Relaxed structures: Ni(111) on LiGaO2(010) (β-NaFeO2 structure)

The metal film is strained to fit the substrate, and the learned potential PET-MAD placed it. DFT then relaxed the substrate's upper half and the film's two nearest planes, with the rest of the film rigid.

The substrate's slab alone (24 Ga, 24 Li and 48 O atoms), relaxed in r2SCAN+rVV10:
96
Lattice="4.9863 5.373 0 -9.9726 5.373 0 0 0 30.1457" pbc="T T F"
O -4.338 4.988 5.5
O 0.648 4.988 5.5
O -4.338 10.361 5.5
Li -7.501 4.929 5.558
Li -2.515 4.929 5.558
Li 2.471 4.929 5.558
O -1.803 3.109 5.654
O -6.789 8.482 5.654
O -1.803 8.482 5.654
Ga -5.042 3.453 5.855
Ga -0.056 3.453 5.855
Ga -5.042 8.826 5.855
Li 0.06 0.525 7.061
Ga -2.461 2.236 7.132
O -4.309 2.325 7.083
O 0.677 2.325 7.083
Li -4.926 5.898 7.061
Li 0.06 5.898 7.061
Ga -7.447 7.609 7.132
Ga -2.461 7.609 7.132
O -4.309 7.698 7.083
O -6.891 5.863 7.204
O -1.905 5.863 7.204
O 3.082 5.863 7.204
O -1.908 3.174 8.642
O -6.894 8.547 8.642
O -1.908 8.547 8.642
Ga -7.452 4.931 8.702
Ga -2.466 4.931 8.702
Ga 2.52 4.931 8.702
Li -4.935 3.132 8.771
Li 0.051 3.132 8.771
O -4.317 5.002 8.779
O 0.669 5.002 8.779
Li -4.935 8.505 8.771
O -4.317 10.375 8.779
O -6.808 5.753 10.229
O -1.821 5.753 10.229
O 3.165 5.753 10.229
Ga 0.029 0.447 10.305
Li -2.443 2.248 10.294
Ga -4.957 5.82 10.305
Ga 0.029 5.82 10.305
Li -7.429 7.621 10.294
Li -2.443 7.621 10.294
O 0.58 2.203 10.372
O -4.407 7.576 10.372
O 0.58 7.576 10.372
O -4.407 4.89 11.807
O 0.58 4.89 11.807
O -4.407 10.263 11.807
Ga -4.957 3.134 11.875
Ga 0.029 3.134 11.875
Li -7.429 4.934 11.885
Li -2.443 4.934 11.885
Li 2.543 4.934 11.885
Ga -4.957 8.507 11.875
O -1.821 3.066 11.95
O -6.808 8.439 11.95
O -1.821 8.439 11.95
Li 0.051 0.445 13.408
O 0.668 2.315 13.4
Li -4.935 5.818 13.408
Li 0.051 5.818 13.408
O -4.318 7.688 13.4
O 0.668 7.688 13.4
Ga -2.466 2.244 13.478
O -6.895 5.86 13.537
O -1.908 5.86 13.537
O 3.078 5.86 13.537
Ga -7.452 7.617 13.478
Ga -2.466 7.617 13.478
O -1.905 3.176 14.975
Ga -7.447 4.923 15.047
Ga -2.461 4.923 15.047
Ga 2.526 4.923 15.047
O -6.892 8.549 14.975
O -1.906 8.549 14.975
Li -4.926 3.211 15.118
Li 0.06 3.211 15.118
O -9.296 5.012 15.095
O -4.31 5.012 15.095
O 0.677 5.012 15.095
Li -4.926 8.584 15.118
Ga -0.056 0.766 16.323
Ga -5.042 6.139 16.323
Ga -0.055 6.139 16.323
O -6.789 5.795 16.523
O -1.803 5.795 16.523
O 3.183 5.795 16.523
Li -2.515 2.242 16.62
Li -7.502 7.615 16.62
Li -2.515 7.615 16.62
O 0.647 2.301 16.679
O -4.339 7.674 16.679
O 0.647 7.674 16.679

The strained film alone (60 Ni atoms), relaxed in r2SCAN+rVV10:
60
Lattice="4.9863 5.373 0 -9.9726 5.373 0 0 0 30.1457" pbc="T T F"
Ni -0.63 1.12 18.963
Ni -2.957 1.836 18.963
Ni 1.032 2.911 18.963
Ni -1.295 3.627 18.963
Ni -3.622 4.344 18.963
Ni 2.694 4.702 18.963
Ni -5.949 5.06 18.963
Ni 0.367 5.418 18.963
Ni -8.276 5.776 18.963
Ni -1.96 6.135 18.963
Ni -4.287 6.851 18.963
Ni -6.614 7.567 18.963
Ni -0.298 7.926 18.963
Ni -2.625 8.642 18.963
Ni -4.952 9.358 18.963
Ni -0.349 2.537 20.923
Ni -2.676 3.254 20.923
Ni -5.003 3.97 20.923
Ni 1.313 4.328 20.923
Ni -7.33 4.686 20.923
Ni -1.014 5.045 20.923
Ni -9.657 5.403 20.923
Ni -3.341 5.761 20.923
Ni 2.975 6.119 20.923
Ni -5.668 6.477 20.923
Ni 0.648 6.836 20.923
Ni -7.995 7.194 20.923
Ni -1.679 7.552 20.923
Ni -4.006 8.268 20.923
Ni -6.333 8.985 20.923
Ni 0.588 1.447 22.891
Ni -1.739 2.164 22.891
Ni -4.066 2.88 22.891
Ni 2.25 3.238 22.891
Ni -6.393 3.596 22.891
Ni -0.077 3.955 22.891
Ni -2.404 4.671 22.891
Ni 3.912 5.029 22.891
Ni -4.731 5.387 22.891
Ni 1.585 5.746 22.891
Ni -7.058 6.104 22.891
Ni -0.741 6.462 22.891
Ni -3.068 7.178 22.891
Ni -5.395 7.895 22.891
Ni -3.733 9.686 22.891
Ni -0.741 1.089 24.892
Ni -3.068 1.805 24.892
Ni 0.921 2.88 24.892
Ni -1.406 3.596 24.892
Ni -3.733 4.313 24.892
Ni 2.583 4.671 24.892
Ni -6.06 5.029 24.892
Ni 0.256 5.387 24.892
Ni -8.387 5.746 24.892
Ni -2.071 6.104 24.892
Ni -4.398 6.82 24.892
Ni -6.725 7.537 24.892
Ni -0.409 7.895 24.892
Ni -2.736 8.611 24.892
Ni -5.063 9.328 24.892
